Relaxed structures: AgAlSeSO8

The S and Se atoms of AgAlSeSO8 were arranged in different patterns on the sites that they share. All patterns used one cell of 24 atoms with 4 of these sites, and the atoms and the lattice relaxed.

AgAlSeSO8 (C2/m), C2/m order with 100% unlike pairs, relaxed in PBEsol (VASP):
{"group": "C2/m", "cell": {"a": 16.524, "b": 5.203, "c": 8.074, "beta": 118.57}, "sites": [["Ag", "2a", 0, 0, 0], ["Ag", "2d", 0, 0.5, 0.5], ["Al", "4i", 0.2481, 0, 0.2408], ["O", "4i", 0.0379, 0.5, 0.2733], ["O", "4i", 0.0566, 0, 0.7707], ["O", "4i", 0.2232, 0, 0.9921], ["O", "4i", 0.2296, 0.5, 0.5099], ["O", "8j", 0.15, 0.2431, 0.177], ["O", "8j", 0.1625, 0.2333, 0.6994], ["S", "4i", 0.1488, 0, 0.7934], ["Se", "4i", 0.1412, 0.5, 0.2931]]}

AgAlSeSO8 (C2/m), C2/m order with 100% unlike pairs, relaxed in r2SCAN (VASP):
{"group": "C2/m", "cell": {"a": 16.307, "b": 5.185, "c": 8.015, "beta": 117.47}, "sites": [["Ag", "2a", 0, 0, 0], ["Ag", "2d", 0, 0.5, 0.5], ["Al", "4i", 0.248, 0, 0.2552], ["O", "4i", 0.0382, 0.5, 0.8186], ["O", "4i", 0.0561, 0, 0.3591], ["O", "4i", 0.2221, 0, 0.4555], ["O", "4i", 0.2287, 0.5, 0.9501], ["O", "8j", 0.1506, 0.2445, 0.131], ["O", "8j", 0.1623, 0.2334, 0.6325], ["S", "4i", 0.148, 0, 0.5123], ["Se", "4i", 0.1406, 0.5, 0.9973]]}

AgAlSeSO8 (C2/m), C2/m order with 0% unlike pairs, relaxed in HSE06 (VASP):
{"group": "C2/m", "cell": {"a": 16.963, "b": 5.167, "c": 8.143, "beta": 115.9}, "sites": [["Ag", "4i", 0.249, 0, 0.2345], ["Al", "2a", 0, 0, 0], ["Al", "2d", 0, 0.5, 0.5], ["O", "4i", 0.0252, 0, 0.2405], ["O", "4i", 0.0297, 0.5, 0.7535], ["O", "4i", 0.1852, 0.5, 0.9583], ["O", "4i", 0.2018, 0, 0.4606], ["O", "8j", 0.0858, 0.2677, 0.0362], ["O", "8j", 0.0904, 0.254, 0.5524], ["S", "4i", 0.0974, 0.5, 0.9425], ["Se", "4i", 0.1041, 0, 0.4462]]}

AgAlSeSO8 (C2/m), C2/m order with 0% unlike pairs, relaxed in PBEsol (VASP):
{"group": "C2/m", "cell": {"a": 16.483, "b": 5.205, "c": 8.064, "beta": 117.7}, "sites": [["Ag", "4i", 0.2497, 0, 0.2337], ["Al", "2a", 0, 0, 0], ["Al", "2d", 0, 0.5, 0.5], ["O", "4i", 0.0193, 0, 0.2415], ["O", "4i", 0.0284, 0.5, 0.7575], ["O", "4i", 0.1945, 0.5, 0.9748], ["O", "4i", 0.2094, 0, 0.4655], ["O", "8j", 0.0909, 0.2663, 0.0517], ["O", "8j", 0.0958, 0.2562, 0.5662], ["S", "4i", 0.1021, 0.5, 0.9544], ["Se", "4i", 0.1079, 0, 0.4536]]}

AgAlSeSO8 (C2/m), C2/m order with 0% unlike pairs, relaxed in r2SCAN (VASP) (doubtful: it relaxed to a cell whose proportions differ from the given one's by over 8%):
{"group": "C2/m", "cell": {"a": 16.248, "b": 5.19, "c": 8.001, "beta": 117.6}, "sites": [["Ag", "4i", 0.2471, 0, 0.2632], ["Al", "2a", 0, 0, 0], ["Al", "2d", 0, 0.5, 0.5], ["O", "4i", 0.0219, 0, 0.7978], ["O", "4i", 0.028, 0.5, 0.2954], ["O", "4i", 0.1956, 0.5, 0.3978], ["O", "4i", 0.2127, 0, 0.9302], ["O", "8j", 0.0918, 0.2666, 0.1222], ["O", "8j", 0.0965, 0.2553, 0.6157], ["S", "4i", 0.1032, 0.5, 0.2411], ["Se", "4i", 0.1103, 0, 0.7515]]}
